Relaxed structures from a DFT study of randomly placed interstitial N atoms in CuAl2 (I4/mcm); 2.9 per 100 lattice sites

They can include metastable forms, forms that only their symmetry keeps from distorting, and reference structures, such as a clean host or a free molecule. Many lattices were held, and may come from another functional. Learned potentials proposed many of the starting structures, and made any amorphous part.

A periodic cell (140 Al, 70 Cu and 6 N atoms), relaxed in PBEsol with the lattice free:
216
Lattice="-12.1078 -6.0577 4.7882 -6.0561 12.1276 -4.7788 -3.0165 -9.0915 -11.9498" pbc="T T T"
Cu -9.069 3.043 -15.56
Al -8.15 -0.958 -14.319
Al -10.011 0.982 -14.337
Cu -12.121 0.012 -13.161
Cu -9.042 3.042 -13.157
Cu -9.089 -3.022 -13.134
Al -4.114 -7.153 -12.006
Al -17.209 -3.945 -11.955
Al -10.033 -0.931 -11.964
Al -8.107 0.989 -11.954
Al -11.116 2.08 -11.967
Al -8.144 -5.068 -11.931
Al -14.037 -4.958 -11.892
Al -11.12 -3.969 -11.927
Al -5.197 -3.92 -11.929
Al -19.09 -2.123 -11.938
Al -13.031 -2.057 -11.922
Al -7.041 -2.006 -11.947
Al -16.044 -0.923 -11.936
Al -14.151 0.98 -11.941
Cu -6.011 -6.022 -10.758
Cu -12.087 0.04 -10.761
Cu -9.072 3.066 -10.765
Cu -9.052 -8.995 -10.748
Cu -18.231 -6.103 -10.746
N -15.093 -6.024 -10.744
Cu -11.978 -6.028 -10.734
Cu -9.05 -2.979 -10.731
Cu -15.106 -2.926 -10.738
Cu -6.059 0.024 -10.743
Al -10.084 -11.065 -9.609
Al -12.99 -9.984 -9.603
Al -11.114 -8.105 -9.565
Al -14.038 -7.097 -9.605
Al -3.911 -5.161 -9.608
Al -16.166 -4.995 -9.573
Al -19.116 -4.002 -9.575
Al -17.188 -2.081 -9.551
Al -11.124 -1.992 -9.563
Al -20.193 -0.977 -9.566
Al -8.187 -0.844 -9.589
Al -10.068 1.03 -9.563
Al -7.019 2.129 -9.567
Al -11.14 4.025 -9.575
Al -8.111 5.114 -9.562
Al -6.934 -9.99 -9.527
Al -17.264 -8.182 -9.499
Al -5.043 -8.117 -9.548
Al -8.088 -6.996 -9.539
Al -9.995 -5.067 -9.52
Al -7.093 -4.064 -9.521
Al -12.979 -3.905 -9.495
Al -5.01 -1.935 -9.519
Al -14.118 -0.944 -9.542
Al -16.021 0.918 -9.53
Al -13.026 2.098 -9.533
N -15.157 -12.162 -8.369
Cu -11.996 -12.091 -8.371
Cu -9.072 -9.097 -8.36
Cu -15.113 -8.973 -8.36
Cu -6.019 -6.125 -8.368
Cu -18.132 -6.043 -8.361
Cu -15.114 -3.035 -8.356
Cu -9.156 -2.985 -8.352
N -6.052 -2.995 -8.355
Cu -18.13 0.032 -8.381
Cu -12.096 0.035 -8.35
Cu -6.056 0.128 -8.359
Cu -15.146 3.039 -8.366
Cu -9.089 3.056 -8.369
Cu -6.036 6.07 -8.363
Cu -12.11 -6.05 -8.345
Al -14.108 -11.094 -7.246
Al -6.968 -8.13 -7.165
Al -16.082 -6.959 -7.159
Al -9.995 -6.976 -7.205
Al -3.961 -7.02 -7.184
Al -2.044 -5.099 -7.177
Al -4.976 -4.072 -7.234
Al -11.16 -3.938 -7.152
Al -19.107 -2.041 -7.172
Al -13.075 -2.031 -7.158
Al -7.114 -1.949 -7.2
Al -16.091 -0.954 -7.171
Al -10.044 -0.929 -7.158
Al -14.17 0.977 -7.165
Al -8.133 0.979 -7.188
Al -17.186 2.076 -7.155
Al -11.161 2.096 -7.155
Al -13.077 4.007 -7.162
Al -7.032 3.985 -7.166
Al -10.055 5.09 -7.158
Al -8.153 7.014 -7.199
Al -11.036 -10.125 -7.126
Al -13.168 -8 -7.091
Al -14.173 -5.065 -7.143
Al -8.143 -5.116 -7.136
Al -17.2 -3.963 -7.15
Al -3.913 -0.891 -7.13
Al -5.101 2.103 -7.134
Cu -12.105 -12.215 -5.995
Cu -15.256 -9.105 -5.979
N -12.102 -9.082 -5.963
Cu -8.975 -9.079 -5.971
Cu -6.039 -6.017 -5.987
Cu -12.103 -5.948 -5.962
Cu -15.132 -2.999 -5.959
Cu -9.049 -3.015 -5.973
Cu -3.04 -3.03 -6.006
Cu -18.157 0.02 -5.977
Cu -12.111 0.013 -5.956
Cu -6.058 -0.03 -5.98
Cu -15.131 3.029 -5.962
Cu -9.091 3.008 -5.974
Cu -6.158 6.034 -5.979
Cu -12.113 6.073 -5.959
Cu -9.13 9.062 -5.973
Al -13.138 -10.164 -4.819
Al -11.039 -8.026 -4.812
Al -8.096 -7.017 -4.791
Al -10.022 -5.086 -4.791
Al -3.976 -5.112 -4.774
Al -16.116 -5.025 -4.759
Al -7.003 -3.981 -4.762
Al -13.057 -3.944 -4.759
Al -5.099 -2.084 -4.793
Al -17.189 -2.032 -4.791
Al -11.124 -2.048 -4.772
Al -2.059 -0.989 -4.797
Al -14.181 -0.936 -4.769
Al -4.013 0.93 -4.763
Al -16.096 0.956 -4.783
Al -10.056 0.954 -4.766
Al -7.057 2.017 -4.774
Al -19.134 2.076 -4.78
Al -13.075 2.065 -4.772
Al -17.202 3.986 -4.774
Al -11.139 3.967 -4.779
Al -8.127 5.038 -4.763
Al -9.985 6.935 -4.822
Al -7.014 8.103 -4.813
Al -14.227 -6.93 -4.728
Al -8.139 -0.95 -4.743
Al -5.176 3.902 -4.739
Al -14.184 5.07 -4.746
Cu -15.008 -9.068 -3.604
Cu -12.085 -6.086 -3.587
Cu -6.056 -6.066 -3.586
Cu -3.05 -3.051 -3.606
Cu -15.123 -2.977 -3.558
Cu -9.074 -3.042 -3.579
Cu -12.133 -0.011 -3.557
Cu -6.074 -0.028 -3.579
Cu -15.155 2.991 -3.557
Cu -9.093 3.003 -3.569
Cu -3.032 3.022 -3.582
Cu -12.118 5.952 -3.572
Cu -6.045 6.033 -3.591
Cu -8.983 9.079 -3.591
Al -13.022 -8.133 -2.372
Al -10.032 -7.037 -2.363
Al -14.117 -5.084 -2.403
Al -8.113 -5.107 -2.405
Al -11.095 -4.041 -2.376
Al -5.106 -4.007 -2.403
Al -12.99 -2.14 -2.411
Al -7.011 -2.094 -2.398
Al -1.027 -2.092 -2.412
Al -10.016 -0.976 -2.387
Al -4.032 -1.019 -2.41
Al -2.161 0.876 -2.442
Al -8.112 0.965 -2.367
Al -5.149 2.04 -2.394
Al -17.281 2.129 -2.421
Al -11.149 2.07 -2.373
Al -13.06 3.955 -2.367
Al -7.039 3.992 -2.368
Al -16.139 5.08 -2.384
Al -10.023 5.094 -2.412
Al -4.021 5.083 -2.383
Al -8.115 7.012 -2.391
Al -11.043 8.012 -2.428
Al -16.214 -1.067 -2.324
Al -14.088 1.044 -2.349
Al -14.238 6.965 -2.321
Cu -12.088 -6.077 -1.188
Cu -15.129 -3.134 -1.175
Cu -9.047 -3.05 -1.176
N -15.145 -0.004 -1.182
Cu -12.008 0.015 -1.169
Cu -6.058 -0.045 -1.18
Cu -9.109 3.041 -1.172
Cu -3.163 3.015 -1.195
Cu -15.121 3.108 -1.168
Cu -12.105 6.064 -1.183
Al -10.039 -5.133 0.013
Al -13.067 -4.021 0.002
Al -11.173 -2.118 -0.025
Al -4.986 -1.975 0.049
Al -14.083 -1.085 -0.046
Al -2.093 -0.968 -0.002
Al -8.143 -0.947 -0.023
Al -9.963 0.943 -0.018
Al -16.208 1.034 -0.015
Al -3.992 0.965 0.009
Al -6.999 2.079 -0.02
Al -17.233 3.963 -0.002
Al -7.115 -4.115 0.058
Al -13.118 2.002 0.074
Cu -12.139 -6.06 1.201
N -6.034 -3.055 1.184
Cu -9.188 -3.038 1.21
Cu -12.129 -0.114 1.212
Al -11.084 -4.114 2.421
Al -13.208 -1.983 2.471
Cu -12.146 -6.175 3.578

A periodic cell (140 Al, 70 Cu and 6 N atoms), relaxed in PBEsol with the lattice free:
216
Lattice="-3.0044 -3.0357 -11.971 -3.0138 -15.1777 2.3963 -15.1403 3.0535 2.4194" pbc="T T T"
Cu -6.005 -6.069 -10.767
Cu -2.995 -3.04 -10.775
Cu -9.045 -3.128 -10.746
Al -6.921 -16.148 -9.576
Al -6.932 -10.074 -9.567
Al -5.043 -8.124 -9.573
Al -10.956 -7.977 -9.614
Al -8.071 -7.02 -9.574
Al -3.96 -5.106 -9.558
Al -6.974 -3.999 -9.566
Al -5.055 -2.076 -9.576
Al -8.012 -13.142 -9.542
Al -9.897 -11.238 -9.518
Al -10.01 -5.119 -9.543
Al -13.101 -3.994 -9.524
Al -11.195 -2.126 -9.507
Al -14.182 -0.97 -9.536
N -12.064 -15.182 -8.361
Cu -8.927 -15.189 -8.363
Cu -5.987 -12.146 -8.38
Cu -12.086 -12.022 -8.392
Cu -15.077 -9.097 -8.372
Cu -9.056 -9.096 -8.381
Cu -12.092 -6.079 -8.356
Cu -6.03 -6.073 -8.369
Cu -9.068 -3.01 -8.37
Cu -3.012 -3.031 -8.384
Cu -18.137 -6.033 -8.345
Cu -15.136 -3.017 -8.338
Al -10.999 -16.245 -7.203
Al -6.941 -14.204 -7.162
Al -13.111 -14.122 -7.184
Al -16.083 -13.095 -7.17
Al -20.179 -11.154 -7.165
Al -8.04 -11.136 -7.188
Al -5.064 -10.079 -7.192
Al -11.119 -10.031 -7.168
Al -19.091 -8.104 -7.156
Al -6.992 -8.143 -7.188
Al -16.084 -7.03 -7.153
Al -3.976 -7.043 -7.18
Al -14.157 -5.086 -7.17
Al -8.092 -5.087 -7.178
Al -11.143 -3.991 -7.169
Al -5.087 -3.99 -7.209
Al -13.056 -2.063 -7.164
Al -16.078 -0.944 -7.158
Al -10.01 -0.948 -7.174
Al -19.095 -14.196 -7.133
Al -9.934 -13.031 -7.13
Al -14.176 -11.186 -7.141
Al -17.173 -10.047 -7.149
Al -13.052 -8.113 -7.147
Al -10.019 -7.028 -7.143
Al -17.185 -3.981 -7.127
Al -7.008 -2.068 -7.138
Cu -15.085 -15.17 -5.976
Cu -9.066 -15.166 -5.983
Cu -18.126 -12.124 -5.976
Cu -12.075 -12.144 -5.998
Cu -6.026 -12.142 -5.981
Cu -15.108 -9.096 -5.974
Cu -9.068 -9.114 -5.984
Cu -6.021 -6.082 -5.971
Cu -9.095 -3.032 -5.964
Cu -3.024 -3.043 -5.983
Cu -12.095 -0.01 -5.972
Cu -18.138 -6.05 -5.948
Cu -12.095 -6.041 -5.95
Cu -15.107 -3.015 -5.943
Al -6.999 -16.147 -4.782
Al -17.169 -14.194 -4.771
Al -11.121 -14.199 -4.779
Al -5.076 -14.218 -4.821
Al -20.189 -13.095 -4.774
Al -14.15 -13.1 -4.76
Al -8.099 -13.101 -4.783
Al -16.076 -11.164 -4.785
Al -10.038 -11.169 -4.781
Al -3.975 -11.223 -4.798
Al -19.093 -10.059 -4.757
Al -13.062 -10.083 -4.779
Al -7.055 -10.114 -4.778
Al -11.138 -8.161 -4.799
Al -5.165 -8.22 -4.83
Al -17.18 -8.126 -4.763
Al -8.107 -7.087 -4.805
Al -14.167 -7.049 -4.755
Al -9.976 -5.155 -4.814
Al -16.087 -5.11 -4.766
Al -4.093 -4.99 -4.759
Al -6.987 -3.984 -4.789
Al -5.091 -2.051 -4.779
Al -17.236 -2.05 -4.786
Al -14.236 -0.869 -4.824
Al -8.11 -0.949 -4.78
Al -16.129 1.031 -4.77
Al -13.172 -4.097 -4.716
Al -11.047 -1.971 -4.742
Cu -9.067 -15.164 -3.588
Cu -18.139 -12.118 -3.581
Cu -12.091 -12.142 -3.587
Cu -6.035 -12.143 -3.581
Cu -3.059 -9.214 -3.581
Cu -15.128 -9.115 -3.575
Cu -9.103 -9.111 -3.577
Cu -12.109 -6.171 -3.564
Cu -18.174 -6.054 -3.552
Cu -6.158 -6.057 -3.588
N -3.041 -6.047 -3.593
Cu -15.255 -3.017 -3.564
N -12.103 -3.027 -3.585
Cu -8.986 -3.023 -3.577
Cu -3.021 -2.938 -3.602
Cu -12.079 0.105 -3.593
Al -5.09 -16.107 -2.404
Al -13.034 -14.187 -2.384
Al -7.013 -14.206 -2.39
Al -4.095 -13.217 -2.355
Al -16.087 -13.073 -2.397
Al -10.036 -13.112 -2.39
Al -14.147 -11.165 -2.403
Al -8.139 -11.162 -2.379
Al -17.183 -10.061 -2.385
Al -11.143 -10.075 -2.381
Al -5.185 -9.999 -2.441
Al -13.078 -8.17 -2.361
Al -7.073 -8.098 -2.397
Al -16.126 -7.072 -2.379
Al -4.11 -7.096 -2.438
Al -10.016 -7.014 -2.416
Al -8.141 -5.085 -2.372
Al -1.955 -5.003 -2.445
Al -11.043 -4.097 -2.436
Al -5.155 -3.915 -2.355
Al -0.948 -2.099 -2.407
Al -13.152 -1.952 -2.441
Al -7.027 -1.999 -2.362
Al -4.027 -0.982 -2.372
Al -16.031 -0.87 -2.436
Al -14.13 0.997 -2.418
Al -14.229 -5.166 -2.312
Al -17.146 -4.092 -2.322
Al -9.964 -0.897 -2.336
Cu -9.057 -15.171 -1.189
Cu -18.144 -12.087 -1.179
Cu -12.073 -12.121 -1.175
Cu -6.132 -12.143 -1.193
N -3.034 -12.149 -1.192
Cu -15.136 -9.121 -1.159
Cu -9.112 -9.077 -1.16
Cu -3.024 -8.977 -1.21
Cu -12.076 -6.061 -1.17
Cu -6.056 -6.036 -1.187
Cu -3.012 -3.066 -1.215
Cu -15.032 -3.027 -1.195
Cu -9.1 -3.033 -1.179
Cu -12.091 -0.024 -1.197
Cu -6.033 0.033 -1.158
Al -4.085 -11.055 -0.053
Al -5.134 -14.288 0.044
Al -11.077 -14.199 -0.017
Al -8.081 -13.151 0.023
Al -14.115 -13.118 0.042
Al -16.024 -11.25 0.001
Al -9.955 -11.262 -0.026
Al -13.174 -10.226 0.046
Al -6.969 -10.069 -0.028
Al -11.136 -8.111 -0.026
Al -5.071 -8.121 0.036
Al -17.132 -8.041 0.05
Al -14.224 -6.986 -0.015
Al -2.045 -6.996 0.017
Al -3.947 -5.086 -0.008
Al -0.95 -3.995 0.023
Al -13.042 -3.94 0.023
Al -6.947 -3.907 -0.048
Al -11.134 -2.039 0.027
Al -5.02 -2.045 -0.003
Al -2.014 -1.018 -0.013
Al -14.164 -0.948 0.017
Al -8.112 -0.935 0.024
Al -13.12 2.01 0.003
Al -7.987 -7.125 0.078
Al -16.066 -5.11 0.058
Al -10.124 -4.974 0.072
Al -10.069 0.949 0.06
Cu -18.158 -12.222 1.209
Cu -12.058 -12.243 1.233
Cu -6.008 -12.166 1.209
Cu -8.979 -9.214 1.219
Cu -15.15 -9.11 1.22
N -12.156 -9.117 1.204
Cu -2.983 -9.12 1.18
Cu -5.918 -6.053 1.208
Cu -12.176 -5.959 1.218
N -9.019 -6.011 1.207
Cu -15.158 -3 1.206
Cu -9.072 -2.911 1.22
Cu -12.126 0.008 1.222
Al -11.071 -10.142 2.349
Al -6.909 -14.293 2.391
Al -7.971 -11.117 2.448
Al -17.148 -10.162 2.412
Al -13.153 -8.006 2.379
Al -10.037 -6.997 2.445
Al -16.02 -6.938 2.43
Al -14.164 -5.027 2.427
Al -11.213 -3.885 2.444
Al -13.123 -2.003 2.422
Al -14.17 0.99 2.423
Al -10.122 -13.218 2.465
Al -14.279 -11.26 2.45
Cu -18.154 -12.13 3.607
Cu -12.199 -12.108 3.606
Cu -15.131 -9.088 3.588

A periodic cell (140 Al, 70 Cu and 6 N atoms), relaxed in PBEsol with the lattice free:
216
Lattice="12.1458 -6.0707 0.0111 -3.0158 -9.0862 11.9606 -3.0337 -9.0789 -11.9591" pbc="T T T"
Cu -3.021 -9.06 -10.747
Al 7.075 -14.14 -9.565
Al 2.084 -11.149 -9.569
Al -0.946 -10.022 -9.564
Al 4.015 -13.026 -9.547
Cu 3.067 -15.151 -8.377
Cu -3.02 -9.067 -8.351
Cu 3.034 -9.084 -8.371
Cu 0.025 -12.117 -8.348
Cu 6.074 -12.084 -8.334
Al 7.007 -16.097 -7.196
Al -0.896 -14.278 -7.215
Al 5.149 -14.223 -7.207
Al 2.029 -13.192 -7.163
Al 8.085 -13.137 -7.163
Al -2.002 -11.092 -7.18
Al 0.94 -9.987 -7.212
Al 6.983 -9.951 -7.19
Al -0.913 -8.133 -7.217
Al 4.075 -11.024 -7.149
Cu 5.982 -18.227 -5.958
Cu 3.036 -15.242 -5.984
N -3.033 -12.145 -5.976
Cu 0.018 -12.124 -5.987
N 3.048 -12.109 -5.983
Cu 6.076 -12.101 -5.964
N 9.13 -12.086 -5.995
Cu -3.027 -9.08 -5.979
Cu 3.05 -8.963 -5.982
Cu 0.107 -6.023 -5.976
Al 2.028 -17.214 -4.778
Al 8.073 -17.153 -4.777
Al -0.959 -16.169 -4.805
Al 5.08 -16.126 -4.797
Al 0.917 -14.272 -4.756
Al 6.979 -14.247 -4.785
Al -1.978 -13.192 -4.801
Al 4.076 -13.18 -4.791
Al 2.02 -11.034 -4.808
Al 8.087 -11.042 -4.801
Al -0.878 -9.976 -4.79
Al 1.012 -8.077 -4.792
Al 7.069 -8.082 -4.775
Al -1.962 -7.058 -4.815
Al 4.022 -6.978 -4.761
Al 7.104 -20.213 -4.712
Al 5.174 -9.965 -4.734
Al -0.886 -3.901 -4.745
Cu 6.101 -18.107 -3.583
Cu -2.943 -15.136 -3.593
Cu 3.037 -15.137 -3.591
Cu 0.03 -12.129 -3.622
Cu 6.111 -12.111 -3.587
Cu 3.063 -9.093 -3.592
Cu 9.121 -9.142 -3.554
Cu -3.014 -9.046 -3.606
Cu -0.027 -6.04 -3.582
Al 5.006 -20.154 -2.42
Al 2.082 -19.126 -2.391
Al -2.047 -17.209 -2.395
Al 4.002 -17.219 -2.411
Al -4.987 -16.209 -2.417
Al 0.982 -16.123 -2.389
Al -0.918 -14.198 -2.364
Al 5.107 -14.183 -2.356
Al 2.082 -13.08 -2.39
Al -3.916 -13.013 -2.36
Al -2.013 -11.155 -2.431
Al 3.988 -11.165 -2.416
Al 1.026 -10.089 -2.369
Al 6.975 -9.986 -2.389
Al -0.868 -8.202 -2.427
Al 5.092 -8.1 -2.392
Al 2.102 -7.024 -2.406
Al 8.1 -7.046 -2.399
Al 4.008 -5.082 -2.374
Al 0.982 -3.976 -2.381
Al 7.04 -16.094 -2.349
Al 8.056 -13.188 -2.346
Al 10.179 -11.072 -2.323
Al 11.176 -8.16 -2.332
Cu 3.068 -21.203 -1.186
Cu 0.018 -18.17 -1.19
Cu 6.084 -18.224 -1.202
Cu 3.04 -15.161 -1.199
Cu -3.042 -15.147 -1.208
N 9.137 -12.163 -1.181
Cu 0.014 -12.128 -1.209
Cu 5.993 -12.098 -1.184
Cu -3.015 -9.194 -1.209
Cu 3.07 -9.082 -1.185
Cu 9.08 -9.011 -1.156
Cu 6.06 -6.074 -1.164
Cu 0.106 -6.048 -1.2
Cu 3.038 -3.004 -1.185
Al 5.13 -22.149 0.031
Al 7.056 -20.255 0.019
Al 1.007 -20.223 0.014
Al -2.046 -19.114 0.012
Al 4.012 -19.128 0.028
Al 8.136 -17.251 0.004
Al -3.973 -17.2 0.034
Al 2.091 -17.223 -0.003
Al 5.073 -16.181 -0.002
Al -0.959 -16.096 -0.002
Al 6.981 -14.308 0.035
Al 0.975 -14.192 -0.005
Al -2.051 -13.088 -0.017
Al 3.975 -13.095 0.012
Al 2.066 -11.18 0.005
Al 8.088 -11.114 -0.037
Al 5.008 -10.153 0.049
Al -0.95 -10.072 -0.011
Al 0.945 -8.129 -0.022
Al -1.943 -7.152 -0.049
Al 3.929 -6.945 -0.026
Al 8.141 -5.071 0.033
Al 2.065 -5.039 0.02
Al -0.861 -3.923 0.042
Al 5.103 -3.947 0.011
Al 1.008 -2.01 0.014
Al 7.131 -8.02 0.071
Al 10.092 -6.999 0.057
Cu 3.066 -21.182 1.219
Cu 0.02 -18.157 1.199
Cu 6.085 -18.192 1.208
Cu 3.042 -15.167 1.197
Cu -3.018 -15.126 1.196
Cu 9.112 -15.149 1.192
Cu 6.101 -12.242 1.189
Cu -0.001 -12.126 1.191
Cu 2.932 -9.098 1.191
N 6.077 -9.108 1.205
Cu 9.219 -9.12 1.21
Cu -0.025 -6.054 1.19
Cu 6.074 -5.956 1.209
Cu 3.042 -3.007 1.216
Al 5.018 -8.031 2.348
Al 5.127 -20.241 2.406
Al 2.101 -19.111 2.384
Al -2.038 -17.176 2.399
Al 4.023 -17.208 2.415
Al -5.096 -16.076 2.389
Al 0.972 -16.094 2.388
Al 7.063 -16.144 2.406
Al -0.962 -14.18 2.397
Al 5.109 -14.229 2.403
Al -3.982 -13.056 2.365
Al 2.048 -13.114 2.382
Al 8.168 -13.097 2.407
Al 3.944 -11.252 2.424
Al 10.077 -11.188 2.399
Al -2.06 -11.148 2.389
Al 0.93 -10.059 2.402
Al 7.13 -10.139 2.396
Al -0.964 -8.126 2.424
Al 11.227 -8.132 2.413
Al 2.052 -7.024 2.382
Al 8.22 -6.972 2.445
Al 3.988 -5.098 2.368
Al 0.979 -3.985 2.412
Cu 6.088 -18.19 3.611
Cu 9.117 -15.166 3.6
Cu -3.043 -15.119 3.595
Cu 3.043 -15.142 3.591
Cu 0 -12.125 3.584
Cu 6.078 -12.116 3.578
Cu 3.067 -9.119 3.56
Cu 9.125 -9.103 3.599
Cu 0.012 -6.047 3.599
Al 7.18 -20.104 4.833
Al 2.075 -17.159 4.787
Al 8.17 -17.202 4.808
Al -0.922 -16.057 4.751
Al 5.123 -16.074 4.775
Al 0.999 -14.169 4.781
Al 7.055 -14.184 4.766
Al 4.032 -13.085 4.791
Al -2.049 -13.043 4.785
Al 2.082 -11.18 4.758
Al 8.147 -11.196 4.794
Al -0.955 -10.06 4.775
Al 5.109 -10.082 4.779
Al 0.987 -8.173 4.757
Al 7.018 -8.179 4.77
Al 4.031 -7.078 4.789
Al -2.075 -7.03 4.777
Al -1.058 -4.101 4.801
Cu 6.102 -18.059 6.004
Cu 3.069 -15.125 5.989
Cu 9.123 -15.133 6.012
Cu 0.031 -12.126 5.979
Cu 6.104 -12.136 5.997
Cu 3.041 -9.131 5.96
Cu -0.016 -6.189 5.99
Al 7.051 -16.091 7.235
Al -0.921 -14.162 7.207
Al 5.111 -14.185 7.204
Al 2.09 -13.081 7.185
Al 3.994 -11.166 7.174
Al -1.99 -11.138 7.176
Al 1.024 -10.105 7.171
Al 6.943 -10.018 7.15
Al -0.885 -8.25 7.156
Al 8.022 -13.217 7.251
Cu 3.056 -15.131 8.393
N 9.091 -12.171 8.408
Cu 0.039 -12.119 8.385
Cu 5.978 -12.127 8.391
Cu -3.018 -9.19 8.394
Cu 3.038 -9.111 8.376
Al 3.986 -13.083 9.606
Al 2.091 -11.161 9.588
Al -0.931 -10.044 9.57
Al 6.977 -14.259 9.654
Cu 9.124 -15.126 10.784
